Relaxed surfaces of Ti3Ge (P42/n)

Miller indices refer to the conventional cell with roughly a = 10.3 Å, c = 5.1 Å. A slab's termination, or an adsorbate's site, needn't be the most stable one. Unless it was free, the lattice is the bulk crystal's, which may come from another functional.

A (110) slab (16 Ge and 48 Ti atoms), relaxed in r2SCAN:
64
Lattice="5.1533 0 0 0 14.4657 0 0 0 27.6624" pbc="T T F"
Ge 0.295 5.398 7.584
Ge 4.858 12.631 7.584
Ti 4.015 3.317 7.661
Ti 1.138 10.549 7.661
Ti 2.842 5.89 7.766
Ti 2.312 13.123 7.766
Ti 0.076 0.713 8.021
Ti 5.078 7.946 8.021
Ge 2.665 1.193 8.237
Ge 2.488 8.426 8.238
Ti 1.42 3.422 8.948
Ti 3.734 10.655 8.948
Ti 1.318 6.534 9.929
Ti 3.835 13.767 9.929
Ti 4.136 4.982 10.062
Ti 1.017 12.215 10.062
Ti 3.996 2.264 10.397
Ti 1.157 9.497 10.397
Ti 1.271 0.734 10.454
Ti 3.882 7.967 10.454
Ti 1.456 3.807 11.611
Ti 3.698 11.04 11.611
Ge 2.778 6.086 12.036
Ge 2.375 13.319 12.036
Ti 0.177 6.391 12.562
Ti 4.976 13.623 12.562
Ge 0.179 1.776 12.665
Ge 4.974 9.009 12.665
Ti 2.728 1.269 13
Ti 2.426 8.502 13
Ti 3.886 3.886 13.076
Ti 1.267 11.119 13.076
Ti 1.267 3.347 14.586
Ti 3.886 10.579 14.586
Ti 2.426 5.964 14.663
Ti 2.728 13.197 14.663
Ge 4.974 5.457 14.997
Ge 0.179 12.69 14.997
Ti 4.976 0.842 15.101
Ti 0.177 8.075 15.101
Ge 2.375 1.146 15.627
Ge 2.778 8.379 15.627
Ti 3.698 3.425 16.051
Ti 1.456 10.658 16.051
Ti 3.882 6.499 17.208
Ti 1.271 13.731 17.208
Ti 1.157 4.969 17.265
Ti 3.996 12.201 17.265
Ti 1.017 2.251 17.601
Ti 4.136 9.484 17.601
Ti 3.835 0.699 17.733
Ti 1.318 7.932 17.733
Ti 3.734 3.811 18.715
Ti 1.42 11.044 18.715
Ge 2.488 6.04 19.425
Ge 2.665 13.272 19.425
Ti 5.078 6.52 19.641
Ti 0.076 13.753 19.641
Ti 2.312 1.342 19.897
Ti 2.842 8.575 19.897
Ti 1.138 3.916 20.001
Ti 4.015 11.149 20.001
Ge 4.858 1.835 20.078
Ge 0.295 9.067 20.078

A (101) slab (24 Ge and 72 Ti atoms), relaxed in r2SCAN:
96
Lattice="10.2288 0 0 0 11.4536 0 0 0 28.0779" pbc="T T F"
Ge 2.141 0.85 7.381
Ti 7.437 5.912 7.709
Ti 7.114 9.355 7.685
Ti 1.86 3.425 8.029
Ti 4.458 1.896 8.138
Ge 9.873 5.027 8.071
Ti 4.043 10.622 8.111
Ti 9.55 7.731 8.182
Ti 1.037 10.098 8.385
Ge 5.522 4.251 8.465
Ti 9.948 1.098 8.565
Ti 4.865 6.799 8.656
Ti 8.002 3.264 8.889
Ti 6.928 0.433 9.075
Ge 2.946 8.503 9.211
Ti 1.62 6.162 9.42
Ge 7.296 7.576 9.571
Ti 8.506 9.884 9.943
Ti 2.278 1.446 10.017
Ti 5.471 9.286 10.126
Ti 0.386 3.555 10.215
Ti 3.476 4.301 10.171
Ge 4.628 0.343 10.301
Ti 9.207 6.079 10.547
Ti 5.882 2.564 10.656
Ti 0.688 8.344 10.695
Ge 0.499 11.07 10.669
Ti 6.163 5.547 10.785
Ti 8.754 1.31 11.151
Ge 8.114 3.851 11.383
Ti 3.666 7.117 11.388
Ti 2.863 10.178 11.36
Ti 6.595 11.257 11.987
Ge 2.121 3.125 12.127
Ti 7.37 8.195 12.132
Ti 1.473 5.668 12.271
Ti 4.064 1.413 12.648
Ti 4.429 4.349 12.757
Ge 9.758 7.396 12.837
Ti 9.519 10.103 12.755
Ti 1.074 0.863 12.909
Ti 9.882 3.419 13.21
Ge 5.572 6.609 13.203
Ti 4.761 9.144 13.199
Ti 6.855 2.674 13.416
Ti 7.971 5.523 13.416
Ti 1.731 8.538 13.71
Ge 3.003 10.865 13.958
Ge 7.226 9.863 14.119
Ti 8.497 0.737 14.368
Ti 2.257 3.751 14.66
Ti 3.373 6.599 14.661
Ti 5.467 0.131 14.878
Ge 4.656 2.666 14.874
Ti 0.346 5.856 14.867
Ge 0.47 1.879 15.24
Ti 9.154 8.412 15.169
Ti 5.799 4.926 15.32
Ti 0.709 10.625 15.323
Ti 6.164 7.862 15.429
Ti 8.755 3.607 15.806
Ti 2.859 1.08 15.945
Ge 8.107 6.149 15.95
Ti 3.633 9.472 16.091
Ti 6.563 2.157 16.69
Ge 2.114 5.423 16.694
Ti 7.365 10.55 16.717
Ti 1.474 7.964 16.926
Ti 4.065 3.727 17.291
Ti 9.541 0.93 17.383
Ti 4.346 6.71 17.42
Ge 9.729 9.658 17.408
Ti 1.022 3.195 17.53
Ge 5.6 8.931 17.776
Ti 6.752 4.972 17.904
Ti 9.842 5.719 17.861
Ti 4.758 11.442 17.951
Ti 7.95 7.828 18.059
Ti 1.723 10.844 18.135
Ge 2.933 1.698 18.506
Ti 8.608 3.113 18.657
Ge 7.283 0.771 18.866
Ti 3.3 8.84 19.002
Ti 2.227 6.008 19.187
Ti 5.364 2.475 19.421
Ti 0.281 8.176 19.511
Ge 4.707 5.023 19.612
Ti 9.191 10.629 19.693
Ti 0.678 1.543 19.895
Ti 5.769 7.379 19.939
Ge 0.355 4.248 20.007
Ti 8.364 5.847 20.047
Ti 6.187 10.106 19.966
Ti 2.791 3.363 20.367
Ti 3.12 11.373 20.392
Ge 8.087 8.421 20.696

A (201) slab (24 Ge and 72 Ti atoms), relaxed in r2SCAN:
96
Lattice="10.2288 0 0 0 14.5208 0 0 0 25.7993" pbc="T T F"
Ti 3.207 9.556 7.698
Ti 9.502 11.071 7.706
Ti 6.171 10.87 7.878
Ti 0.374 8.517 8.129
Ti 3.571 12.439 8.124
Ti 7.418 13.582 8.296
Ti 9.801 1.441 8.383
Ti 2.621 6.807 8.463
Ti 5.733 7.996 8.59
Ge 8.051 9.203 8.645
Ge 4.862 5.598 8.709
Ge 2.848 2.287 8.938
Ge 9.956 13.314 8.903
Ti 4.631 0.387 9.031
Ge 7.167 1.495 9.173
Ti 8.28 3.991 9.24
Ge 0.469 5.272 9.164
Ti 1.534 11.354 9.372
Ti 5.229 3.207 9.669
Ge 5.579 12.548 9.785
Ti 1.744 0.094 9.86
Ti 8.765 6.996 9.855
Ti 4.41 10.242 9.917
Ge 2.125 8.908 9.967
Ti 8.085 11.676 10.061
Ti 2.874 4.646 10.324
Ti 0.775 2.722 10.427
Ti 6.549 5.725 10.721
Ti 9.817 9.492 10.672
Ti 9.149 0.494 10.818
Ti 4.133 7.364 10.767
Ti 6.803 8.838 11.038
Ti 1.051 6.95 11.215
Ti 3.391 13.021 11.161
Ti 6.206 0.046 11.323
Ti 3.629 1.668 11.506
Ti 9.435 4.86 11.533
Ti 0.396 12.503 11.513
Ti 7.312 2.836 11.608
Ti 2.247 10.375 12.112
Ti 5.847 11.602 12.262
Ge 8.125 13.003 12.316
Ti 4.755 4.131 12.454
Ge 4.64 9.342 12.483
Ti 1.435 0.524 12.733
Ge 9.727 2.374 12.678
Ge 2.983 6.009 12.68
Ti 8.534 7.345 12.663
Ti 1.695 3.739 13.135
Ge 7.246 5.074 13.118
Ge 0.502 8.709 13.12
Ti 8.794 10.559 13.065
Ge 5.589 1.741 13.316
Ti 5.473 6.952 13.344
Ge 2.103 12.601 13.482
Ti 4.381 14.002 13.537
Ti 7.982 0.709 13.686
Ti 2.917 8.247 14.19
Ti 0.793 6.224 14.266
Ti 6.6 9.416 14.292
Ti 9.833 13.101 14.285
Ti 4.023 11.037 14.475
Ti 9.177 4.133 14.584
Ti 6.838 12.583 14.637
Ti 3.426 2.245 14.76
Ti 6.096 3.719 15.031
Ti 1.08 10.589 14.981
Ti 0.411 1.591 15.127
Ti 3.68 5.358 15.077
Ti 9.454 8.362 15.372
Ti 7.355 6.438 15.475
Ti 2.144 13.928 15.738
Ge 8.103 2.175 15.831
Ti 5.818 0.842 15.881
Ti 1.463 4.087 15.944
Ti 8.485 10.99 15.939
Ge 4.649 13.056 16.014
Ti 5 7.877 16.129
Ti 8.694 14.25 16.427
Ge 9.759 5.81 16.635
Ti 1.949 7.091 16.558
Ge 3.062 9.589 16.626
Ti 5.597 10.697 16.768
Ge 7.38 8.796 16.86
Ge 0.273 12.291 16.895
Ge 5.367 5.486 17.089
Ge 2.178 1.88 17.154
Ti 4.494 3.088 17.209
Ti 7.607 4.276 17.336
Ti 0.428 9.643 17.416
Ti 2.811 12.022 17.503
Ti 9.854 2.568 17.669
Ti 6.657 13.166 17.676
Ti 4.058 0.213 17.92
Ti 0.725 0.013 18.093
Ti 7.021 1.528 18.101

A (100) slab (8 Ge and 24 Ti atoms, net moment 2 μB), relaxed in r2SCAN:
32
Lattice="5.1533 0 0 0 10.2288 0 0 0 24.3295" pbc="T T F"
Ge 0.13 4.716 7.324
Ti 2.69 4.272 7.519
Ti 4.234 8.562 8.128
Ti 1.341 6.841 8.314
Ti 5.005 2.364 8.613
Ti 1.292 9.927 8.945
Ge 2.414 2.088 8.957
Ti 3.884 5.798 9.278
Ti 1.271 4.42 9.916
Ge 2.741 8.105 10.136
Ti 3.9 0.344 10.252
Ti 0.152 7.969 10.669
Ti 3.689 3.372 11.041
Ti 1.113 1.476 11.253
Ge 4.959 5.565 11.748
Ti 2.406 6.145 11.863
Ti 2.406 9.198 12.467
Ge 4.959 9.778 12.582
Ti 1.113 3.638 13.076
Ti 3.689 1.742 13.289
Ti 0.152 7.375 13.661
Ti 3.9 4.77 14.078
Ge 2.741 7.238 14.193
Ti 1.271 0.695 14.414
Ti 3.884 9.545 15.052
Ge 2.414 3.026 15.372
Ti 1.292 5.416 15.385
Ti 5.005 2.751 15.717
Ti 1.341 8.502 16.015
Ti 4.234 6.781 16.202
Ti 2.69 0.843 16.81
Ge 0.13 0.398 17.006

A (111) slab (24 Ge and 72 Ti atoms), relaxed in r2SCAN:
96
Lattice="11.4536 0 0 2.3186 11.2165 0 0 0 27.0626" pbc="T T F"
Ge 11.086 1.943 7.664
Ti 10.918 4.571 7.741
Ti 3.87 7.316 7.931
Ge 6.452 7.667 7.946
Ge 3.824 4.649 8.025
Ti 8.25 5.756 7.998
Ti 2.111 2.71 8.187
Ti 3.478 11.108 8.179
Ge 10.675 10.137 8.332
Ti 10.354 7.498 8.443
Ti 4.139 0.624 8.653
Ti 8.98 3.01 8.733
Ti 8.142 9.555 8.682
Ti 12.949 8.853 8.83
Ti 5.761 3.183 8.984
Ti 1.577 5.604 9.098
Ti 10.046 0.459 9.634
Ti 5.232 9.17 9.729
Ti 7.101 0.738 9.831
Ti 5.303 6.013 9.794
Ti 11.701 3.129 10.117
Ge 7.563 4.702 10.212
Ti 7.891 7.431 10.249
Ti 10.114 5.399 10.293
Ti 2.314 0.909 10.471
Ti 3.258 3.733 10.545
Ge 2.9 10.203 10.58
Ge 11.854 7.376 10.654
Ti 3.107 7.552 10.751
Ti 9.983 9.249 10.819
Ge 4.878 1.651 10.934
Ti 7.149 10.267 11.313
Ti 8.791 2.728 11.547
Ge 8.781 0.126 11.912
Ti 5.92 3.776 12.036
Ti 1.354 5.426 12.056
Ge 4.057 5.626 12.2
Ti 11.314 0.879 12.328
Ge 1.608 2.775 12.347
Ti 12.675 9.242 12.304
Ti 8.046 5.564 12.638
Ti 5.773 7.606 12.554
Ge 8.312 8.269 12.663
Ti 4.298 9.902 12.764
Ti 6.557 1.004 12.902
Ti 10.576 6.99 12.961
Ti 10.72 3.831 13.131
Ti 3.583 1.257 13.182
Ti 2.913 7.272 13.932
Ti 10.05 9.846 13.88
Ti 3.057 4.112 14.101
Ti 7.076 10.099 14.16
Ti 9.335 1.201 14.299
Ge 5.32 2.834 14.399
Ti 5.587 5.539 14.424
Ti 7.86 3.497 14.508
Ge 12.025 8.328 14.715
Ti 2.319 10.223 14.735
Ti 0.958 1.86 14.759
Ge 9.575 5.476 14.862
Ti 12.278 5.677 15.007
Ti 7.713 7.326 15.025
Ge 4.852 10.976 15.15
Ti 4.841 8.374 15.515
Ti 6.483 0.835 15.75
Ge 8.755 9.451 16.129
Ti 3.65 1.854 16.243
Ti 10.526 3.55 16.311
Ge 1.779 3.726 16.409
Ge 10.733 0.899 16.482
Ti 10.375 7.369 16.517
Ti 11.319 10.193 16.591
Ti 5.743 3.672 16.813
Ti 3.519 5.704 16.769
Ge 6.07 6.401 16.849
Ti 1.932 7.974 16.944
Ti 6.532 10.365 17.232
Ti 8.401 1.933 17.333
Ti 8.33 5.089 17.268
Ti 3.587 10.644 17.428
Ti 12.055 5.498 17.963
Ti 7.87 7.92 18.078
Ti 0.684 2.25 18.232
Ti 4.653 8.092 18.329
Ti 5.49 1.547 18.38
Ti 9.493 10.478 18.409
Ti 3.279 3.605 18.62
Ge 2.958 0.966 18.73
Ti 11.521 8.393 18.875
Ti 12.473 11.21 18.884
Ge 9.809 6.454 19.037
Ge 7.181 3.435 19.116
Ti 9.762 3.787 19.132
Ti 5.384 5.347 19.065
Ti 2.715 6.531 19.321
Ge 2.546 9.16 19.398

A (211) slab (24 Ge and 72 Ti atoms), relaxed in r2SCAN:
96
Lattice="11.4536 0 0 -4.6373 13.7605 0 0 0 25.6352" pbc="T T F"
Ge 4.071 11.406 7.342
Ti -3.247 12.164 7.814
Ti 2.571 9.411 7.979
Ge 10.59 2.135 8.362
Ti 6.306 10.391 8.378
Ti -0.302 11.334 8.443
Ti 2.072 6.543 8.623
Ti 5.354 13.274 8.683
Ge -0.465 5.896 8.751
Ge 7.454 8.055 8.759
Ti 4.795 7.83 8.929
Ti 2.331 12.628 8.928
Ti 1.264 0.799 8.962
Ti 4.333 0.48 9.084
Ti 0.134 8.348 9.079
Ti 8.233 1.561 9.187
Ti 9.297 4.095 9.686
Ti -2.453 9.995 9.694
Ti 0.687 3.751 9.805
Ti 5.68 3.167 9.858
Ti 4.215 10.649 9.936
Ge 3.036 2.574 10.004
Ti 6.66 5.844 9.957
Ge 1.522 10.389 10.041
Ge -2.038 12.548 10.05
Ti 3.538 5.195 10.45
Ti -2.145 7.15 10.396
Ti 6.874 12.175 10.556
Ge 6.334 0.735 10.715
Ti 2.717 8.183 10.795
Ti 10.58 1.459 11.017
Ti 6.43 9.218 11.006
Ti 0.788 6.229 11.172
Ti 0.274 12.362 11.244
Ti 3.984 13.357 11.443
Ge 5.02 7.085 11.514
Ti 1.991 0.697 11.721
Ti 7.757 2.668 11.811
Ti -0.2 9.338 11.753
Ge 8.282 5.283 11.922
Ti 4.592 2.002 12.205
Ge -2.736 8.939 12.226
Ti -0.954 4.012 12.289
Ge 5.143 11.142 12.304
Ti 2.003 3.669 12.372
Ti 5.72 4.634 12.41
Ti 2.464 10.9 12.368
Ti -2.315 11.466 12.449
Ti 3.275 6.233 13.225
Ti 6.673 13.161 13.185
Ti -1.505 6.855 13.346
Ti 6.992 7.198 13.263
Ge -0.785 13.485 13.331
Ti 1.894 13.728 13.267
Ge 0.278 1.928 13.408
Ti 4.403 8.865 13.429
Ge 0.713 5.584 13.713
Ti 1.238 8.199 13.824
Ti 9.195 1.529 13.881
Ti 7.004 10.171 13.913
Ge 3.975 3.782 14.121
Ti 0.374 11.271 14.192
Ti 4.083 12.265 14.39
Ti 8.207 4.638 14.463
Ti 2.565 1.649 14.629
Ti -1.585 9.408 14.618
Ti 6.278 2.684 14.84
Ge 2.661 10.132 14.92
Ti -2.516 12.452 15.078
Ti -0.314 3.717 15.239
Ti 5.457 5.672 15.185
Ge 7.473 0.478 15.593
Ge 5.959 8.293 15.63
Ge 6.396 12.079 15.585
Ti 4.78 0.218 15.699
Ti 2.335 5.023 15.678
Ti 8.307 7.116 15.83
Ti 3.315 7.7 15.777
Ti -0.005 0.872 15.941
Ti -0.302 6.772 15.949
Ti 0.762 9.306 16.448
Ti 8.861 2.519 16.556
Ti 4.662 10.387 16.55
Ti 4.2 3.037 16.706
Ti 7.731 10.069 16.672
Ti 2.027 12 16.707
Ge 1.541 2.812 16.876
Ge 9.459 4.971 16.884
Ti 6.923 4.324 17.012
Ti -0.996 11.353 16.952
Ti 4.661 13.293 17.192
Ti 2.689 0.476 17.257
Ge -1.595 8.733 17.273
Ti 6.424 1.456 17.656
Ti -3.849 12.464 17.82
Ge 0.287 13.222 18.293

A (301) slab (32 Ge and 96 Ti atoms), relaxed in r2SCAN:
128
Lattice="10.2288 0 0 0 18.5375 0 0 0 26.5616" pbc="T T F"
Ge 5.499 14.299 7.316
Ge 2.209 10.591 8.103
Ti 4.427 12.028 8.081
Ti 7.784 13.296 8.14
Ti 9.725 2.972 8.217
Ge 0.421 6.808 8.428
Ti 9.314 16.688 8.41
Ti 7.422 0.706 8.552
Ge 2.889 4.005 8.588
Ti 8.819 8.667 8.564
Ti 3.68 17.975 8.586
Ti 8.379 5.62 8.658
Ti 3.457 14.995 8.741
Ti 6.197 16.401 8.69
Ti 9.972 11.337 8.892
Ge 7.133 3.24 9.035
Ti 4.62 2.113 9.057
Ti 0.264 14.333 9.144
Ti 5.247 5.113 9.189
Ge 9.913 0.528 9.264
Ti 4.155 9.3 9.425
Ti 6.951 10.929 9.531
Ti 2.8 6.526 9.6
Ti 6.642 7.524 9.741
Ti 1.745 1.994 9.881
Ti 1.094 9.032 9.851
Ti 0.729 4.643 9.977
Ti 2.293 12.426 9.993
Ti 5.824 13.72 9.981
Ge 8.078 15.113 9.994
Ti 1.553 17.279 10.024
Ge 5.603 18.504 10.239
Ge 4.657 11.532 10.69
Ti 9.128 2.565 10.821
Ti 9.452 7.042 10.801
Ti 8.067 17.707 10.769
Ti 4.42 16.303 10.879
Ti 8.82 12.83 11.036
Ge 2.103 14.916 10.963
Ti 3.649 3.823 11.222
Ti 7.319 5.039 11.17
Ti 8.493 9.702 11.278
Ti 6.214 2.207 11.424
Ge 0.514 11.067 11.412
Ti 3.405 0.683 11.489
Ge 2.989 8.334 11.561
Ti 4.754 6.449 11.691
Ti 9.888 15.716 11.746
Ti 0.382 0.213 11.942
Ti 5.451 9.366 11.97
Ge 7.231 7.497 12.217
Ti 4.08 13.673 12.214
Ge 9.735 4.766 12.277
Ti 6.84 15.154 12.312
Ti 6.612 11.909 12.449
Ti 1.692 6.209 12.462
Ti 2.881 10.79 12.476
Ge 8.134 0.924 12.721
Ti 1.437 2.963 12.666
Ti 1.054 13.332 12.739
Ti 0.749 8.829 12.905
Ti 2.243 16.748 12.884
Ti 5.849 18.051 12.874
Ge 5.586 4.271 13.02
Ge 4.642 15.872 13.541
Ti 4.379 2.092 13.687
Ti 7.986 3.395 13.678
Ti 9.479 11.313 13.657
Ge 2.094 0.681 13.841
Ti 9.174 6.811 13.822
Ti 8.791 17.179 13.895
Ti 3.617 8.233 14.112
Ti 7.347 9.353 14.085
Ti 8.537 13.934 14.099
Ti 3.389 4.988 14.25
Ti 6.148 6.469 14.347
Ge 2.998 12.646 14.344
Ge 0.493 15.377 14.285
Ti 9.846 1.392 14.62
Ti 4.777 10.777 14.591
Ti 0.341 4.426 14.815
Ti 5.475 13.693 14.871
Ge 7.24 11.808 15.001
Ti 6.824 0.922 15.073
Ge 9.715 9.076 15.149
Ti 4.014 17.936 15.138
Ti 1.736 10.44 15.284
Ti 6.58 16.319 15.34
Ti 2.909 15.104 15.391
Ti 1.408 7.312 15.526
Ge 8.125 5.227 15.598
Ti 5.809 3.839 15.682
Ti 1.1 17.577 15.74
Ti 2.161 2.434 15.793
Ti 0.777 13.1 15.76
Ge 5.571 8.61 15.871
Ge 4.625 1.638 16.322
Ti 8.676 2.863 16.537
Ge 2.15 5.03 16.568
Ti 4.405 6.422 16.581
Ti 7.936 7.716 16.568
Ti 9.499 15.499 16.584
Ti 9.134 11.11 16.71
Ti 8.483 18.148 16.68
Ti 3.587 12.619 16.82
Ti 3.277 9.212 17.031
Ti 7.428 13.617 16.961
Ti 6.074 10.843 17.137
Ge 0.315 1.076 17.298
Ti 9.964 5.809 17.418
Ti 4.981 15.03 17.372
Ge 3.095 16.903 17.527
Ti 5.608 18.03 17.505
Ti 0.256 8.805 17.67
Ti 6.772 5.149 17.821
Ti 4.031 3.741 17.871
Ti 1.849 14.523 17.903
Ti 2.807 0.899 18.01
Ti 6.55 2.167 17.974
Ti 1.41 11.475 17.997
Ge 7.339 16.137 17.973
Ge 9.808 13.334 18.133
Ti 0.912 3.455 18.151
Ti 0.502 17.17 18.344
Ti 2.445 6.845 18.422
Ti 5.803 8.113 18.48
Ge 8.019 9.552 18.458
Ge 4.73 5.843 19.245

A (121) slab (24 Ge and 72 Ti atoms, net moment 1.7 μB), relaxed in r2SCAN:
96
Lattice="11.4536 0 0 4.6373 13.7605 0 0 0 25.0674" pbc="T T F"
Ge 2.536 0.562 7.305
Ge 12.963 5.4 7.505
Ti 11.285 7.407 7.541
Ti 9.324 12.937 7.803
Ti 11.499 0.258 8.101
Ti 8.298 7.171 8.127
Ti 10.42 4.907 8.222
Ti 1.656 2.875 8.327
Ti 7.084 11.788 8.273
Ti 9.598 10.052 8.522
Ge 14.497 11.985 8.529
Ge 8.726 3.014 8.73
Ti 3.669 4.84 8.837
Ti 4.302 1.976 8.936
Ti 11.76 11.764 9.007
Ti 13.87 7.374 9.142
Ti 6.857 4.803 9.192
Ge 12.007 9.222 9.307
Ti 5.463 7.352 9.396
Ti 4.942 10.299 9.368
Ti 8.873 0.465 9.475
Ge 6.25 0.342 9.556
Ti 10.269 7.358 9.941
Ti 2.203 0.481 9.951
Ti 11.005 2.366 10.016
Ti 12.355 5.159 10.213
Ti 7.805 9.388 10.307
Ti 9.136 12.279 10.525
Ge 7.73 6.81 10.621
Ti 13.689 10.714 10.743
Ti 15.77 13.025 10.689
Ge 5.02 3.687 10.794
Ti 9.343 4.692 10.819
Ge 6.611 11.712 10.826
Ti 7.289 2.371 10.904
Ge 3.794 8.593 11.028
Ti 2.458 3.066 11.145
Ti 10.648 10.166 11.422
Ti 3.84 5.974 11.461
Ti 12.729 8.001 11.639
Ti 4.711 1.127 11.67
Ti 12.026 13.054 11.718
Ge 0.725 1.256 12.069
Ge 11.016 6.17 12.247
Ti 9.469 1.155 12.282
Ti 6.676 5.125 12.291
Ti 6.02 8.023 12.255
Ti 4.856 10.595 12.44
Ti 9.056 7.875 12.626
Ti 11.271 3.561 12.776
Ti 7.886 10.442 12.819
Ge 14.351 12.311 12.814
Ti 7.238 13.336 12.78
Ge 8.557 3.456 13.006
Ti 1.886 5.426 13.347
Ti 4.563 3.573 13.388
Ti 12.636 10.471 13.424
Ti 3.262 8.302 13.645
Ti 10.07 12.493 13.61
Ti 6.815 1.646 13.913
Ge 10.114 9.873 14.042
Ti 1.984 2.334 14.173
Ge 7.308 6.749 14.241
Ti 11.389 0.021 14.254
Ge 4.258 1.022 14.266
Ti 11.679 7.76 14.325
Ti 9.615 5.447 14.364
Ti 4.785 6.184 14.536
Ge 6.178 11.656 14.451
Ti 6.111 9.072 14.766
Ti 13.004 13.316 14.852
Ti 9.726 2.391 15.089
Ti 15.091 11.119 15.121
Ti 7.096 4.219 15.151
Ge 3.033 4.37 15.502
Ti 11.86 4.261 15.587
Ti 8.972 8.158 15.706
Ti 8.442 11.108 15.677
Ge 13.36 9.251 15.758
Ti 11.495 11.091 15.922
Ti 7.06 13.668 15.871
Ti 4.965 2.726 16.131
Ti 13.615 6.711 16.056
Ti 10.238 13.622 16.226
Ge 12.013 1.694 16.332
Ge 10.876 6.501 16.545
Ti 4.306 8.427 16.566
Ti 7.596 1.833 16.735
Ti 6.839 6.648 16.793
Ti 14.94 13.575 16.838
Ti 5.605 11.3 16.943
Ti 9.182 4.505 16.954
Ti 4.592 5.539 17.251
Ti 14.09 11.061 17.524
Ge 12.398 13.059 17.56
Ge 6.718 4.125 17.784

A (211) slab (24 Ge and 72 Ti atoms, net moment 0.1 μB), relaxed in r2SCAN:
96
Lattice="11.4536 0 0 -4.6373 13.7605 0 0 0 24.8145" pbc="T T F"
Ge 9.443 0.829 7.649
Ti 5.156 6.434 7.618
Ti 6.842 1.466 7.714
Ti 8.512 7.275 8.022
Ti 2.174 8.29 8.048
Ge -3.209 12.822 7.953
Ti 4.432 3.532 8.205
Ge 1.886 2.848 8.372
Ge -1.647 5.025 8.376
Ti 7.429 10.275 8.436
Ti 7.155 4.753 8.522
Ti -1.04 11.565 8.542
Ti 2.525 5.306 8.643
Ti 5.814 12.281 8.634
Ti 4.641 9.547 8.662
Ti 2.062 11.163 8.719
Ti 0.104 1.07 9.177
Ti 3.06 0.698 9.278
Ti 8.947 2.737 9.427
Ti -0.03 6.838 9.422
Ge 0.196 9.429 9.364
Ge 0.764 13.32 9.472
Ti 7.976 0.086 9.599
Ti 6.543 7.589 9.573
Ge 3.868 7.293 9.683
Ti 5.84 2.156 10.032
Ti 0.221 4.098 10.017
Ti -2.304 9.217 10.162
Ge 4.052 11.449 10.36
Ti 5.055 5.117 10.465
Ti 8.787 6.185 10.605
Ti -3.18 12.168 10.561
Ti 3.141 3.177 10.805
Ti 2.517 9.287 10.789
Ge 7.387 4.015 11.106
Ti 6.333 10.287 11.063
Ti -0.35 11.352 11.189
Ti 2.119 6.243 11.327
Ge 10.588 2.23 11.476
Ti 5.415 13.376 11.51
Ti 1.355 0.951 11.843
Ti 2.233 12.648 11.832
Ti 4.317 0.578 11.886
Ge -0.418 5.852 11.888
Ge 7.516 8.095 11.932
Ti 4.804 7.852 11.974
Ti -0.051 8.407 11.967
Ti 8.071 1.557 12.069
Ti 5.561 3.152 12.746
Ti -2.41 10.063 12.844
Ti 4.19 10.618 12.84
Ti 9.315 4.131 12.929
Ge 1.477 10.374 12.881
Ge -2.041 12.617 12.926
Ti 0.823 3.758 12.973
Ti 6.761 5.822 12.982
Ge 3.043 2.479 13.339
Ti 3.58 5.093 13.303
Ti 6.876 12.227 13.487
Ti -2.11 7.119 13.623
Ge 6.245 0.694 13.709
Ti 2.66 8.182 13.752
Ti 10.49 1.532 14.009
Ti 6.475 9.181 14.021
Ti 0.208 12.284 14.208
Ti 0.719 6.304 14.254
Ti 3.94 13.352 14.35
Ge 4.943 7.02 14.454
Ti -0.157 9.252 14.651
Ti 1.957 0.611 14.797
Ti 7.793 2.554 14.782
Ge 5.129 11.176 15.133
Ti 5.656 4.622 15.216
Ti 2.452 10.881 15.239
Ge 8.231 5.151 15.342
Ti 4.685 1.972 15.388
Ge -2.658 9.042 15.443
Ti -2.431 11.632 15.391
Ti -0.882 4.011 15.538
Ti 2.074 3.64 15.638
Ti 6.932 7.309 16.096
Ti 3.18 6.188 16.18
Ti 4.353 8.922 16.151
Ti 6.469 13.165 16.171
Ti -1.419 6.909 16.272
Ti 1.839 13.716 16.293
Ge 0.292 1.861 16.443
Ti 1.565 8.195 16.378
Ge -0.812 13.444 16.438
Ti 9.2 1.178 16.61
Ti 6.823 10.176 16.769
Ti 0.483 11.193 16.791
Ge 0.748 5.649 16.862
Ti 6.79 3.244 17.102
Ge 4.189 3.88 17.166
Ti 3.837 12.035 17.195
